Relaxed structures from a DFT study of these cases:
- an inhibitor layer of butylsilane (bound by SiH3(nBu) + H* → SiC4H11* + H2) on amorphous Al2O3 with 7.2 OH per nm²
- a full inhibitor layer of butylsilane (bound by SiH3(nBu) + H* → SiC4H11* + H2) on amorphous Al2O3 with 7.2 OH per nm²

They can include metastable forms and reference structures, such as a clean host or a free molecule. Learned potentials proposed many of the starting structures, and made any amorphous part.

A slab (Al36C8H34O61Si2), relaxed in r2SCAN+rVV10 with the first 52 atoms held:
141
Lattice="10.3634 0 0 -0.0736 10.699 0 0 0 32.5" pbc="T T F"
H 0.559 4.656 6
H 9.607 0.713 6.199
H 5.632 10.403 6.731
O 0.467 5.129 6.829
O 9.748 10.666 6.761
H 9.216 6.821 7.071
O 5.081 10.394 7.52
H 5.85 3.325 7.611
H 1.074 0.032 7.696
O 8.667 6.339 7.703
O 9.895 2.857 7.856
O 7.309 9.059 7.923
O 7.394 1.112 8.008
O 5.21 2.731 8.013
O 2.407 3.369 8.13
Al 9.449 4.684 8.081
Al 1.776 5.05 8.104
O 2.843 6.349 8.106
Al 8.641 10.293 8.097
O 1.708 0.529 8.281
Al 1.059 2.227 8.485
Al 5.694 1.061 8.626
O 7.882 4.029 8.639
O 9.609 8.793 8.656
Al 8.473 2.212 8.85
Al 5.698 9.097 8.78
Al 8.071 7.672 8.858
O 3.776 9.044 9.201
Al 3.864 3.176 9.336
O 0.419 4.942 9.326
O 9.387 0.712 9.424
Al 3.141 7.388 9.432
O 4.031 1.361 9.509
O 6.329 7.542 9.528
Al 2.936 10.63 9.5
O 5.972 10.427 9.972
Al 6.879 4.149 10.114
O 0.801 2.328 10.245
O 5.134 4.168 10.174
Al 10.305 8.272 10.16
O 1.593 7.613 10.329
O 9.011 7.104 10.36
O 7.605 2.534 10.503
O 2.728 4.054 10.619
Al 0.226 0.58 10.739
O 4.096 6.629 10.674
Al 0.954 4.024 10.781
O 1.936 10.629 10.955
O 7.274 5.504 11.122
Al 5.875 6.843 11.183
O 9.971 9.604 11.252
Al 4.009 4.947 11.604
Al 5.893 10.121 11.64
Al 8.888 5.932 11.7
O 10.047 4.544 11.948
Al 8.018 1.818 12.089
Al 1.991 7.272 12.086
O 9.743 1.322 12.213
O 6.373 8.448 12.19
O 4.393 10.529 12.489
O 6.885 0.558 12.581
O 2.473 5.652 12.565
O 5.238 5.968 12.618
O 0.27 7.435 12.673
Al 2.556 10.393 12.704
O 4.517 3.564 12.762
Al 10.086 9.134 12.897
O 2.738 8.53 13.074
O 7.641 3.124 13.187
O 2.298 1.434 13.302
O 8.601 5.925 13.509
O 0.879 10.218 13.545
Al 0.398 1.198 13.716
Al 3.482 2.591 13.817
Al 6.012 3.337 13.778
Al 9.652 4.356 13.804
Al 7.058 8.505 13.87
Al 5.336 0.245 14.029
O 8.806 8.629 13.957
O 0.285 2.908 14.342
Al 2.258 5.366 14.313
Al 5.127 6.14 14.321
Al 9.963 7.039 14.448
O 5.062 1.917 14.498
O 0.533 5.503 14.514
H 1.234 3.256 14.64
O 2.607 3.741 14.773
O 6.483 7.147 14.808
O 6.585 9.985 14.788
O 9.383 0.91 14.919
O 6.043 4.714 14.912
O 3.495 6.573 14.863
O 3.788 10.056 14.871
Al 2.834 8.335 14.95
Al 7.637 5.632 15.111
O 0.995 8.015 15.209
O 8.649 4.138 15.359
Al 8.019 10.652 15.656
Al 9.162 2.507 15.848
H 3.637 10.388 15.769
O 8.861 6.761 15.921
H 0.914 8.091 16.17
H 8.576 7.611 16.322
O 7.61 1.566 16.367
H 1.944 1.263 16.504
O 2.98 8.482 16.714
O 8.434 9.4 16.783
H 6.947 1.819 17.011
H 1.05 4.894 16.99
O 10.196 2.496 17.219
H 3.269 3.49 17.266
H 4.726 5.948 17.279
H 6.122 8.053 17.285
H 5.886 3.678 17.419
Si 1.335 2.064 17.635
H 7.247 5.799 17.569
H 8.944 9.601 17.569
H 2.465 5.695 17.655
C 1.731 4.903 17.85
H 4.377 10.284 17.837
C 2.442 3.547 17.98
Si 3.918 8.853 17.972
H 9.917 6.617 18.1
C 5.458 7.806 18.123
C 5.239 6.292 18.186
C 6.347 4 18.359
C 6.537 5.51 18.358
H 7.306 3.489 18.486
H 1.292 1.133 18.801
H 0.988 7.42 18.759
C 0.248 6.634 18.942
H 2.887 3.457 18.978
H 4.563 6.039 19.013
H 5.989 8.143 19.024
C 0.93 5.28 19.091
H 5.688 3.69 19.173
H 3.129 8.765 19.233
H 0.18 4.505 19.286
H 7.03 5.825 19.284
H 10.054 6.907 19.841
H 1.6 5.293 19.958
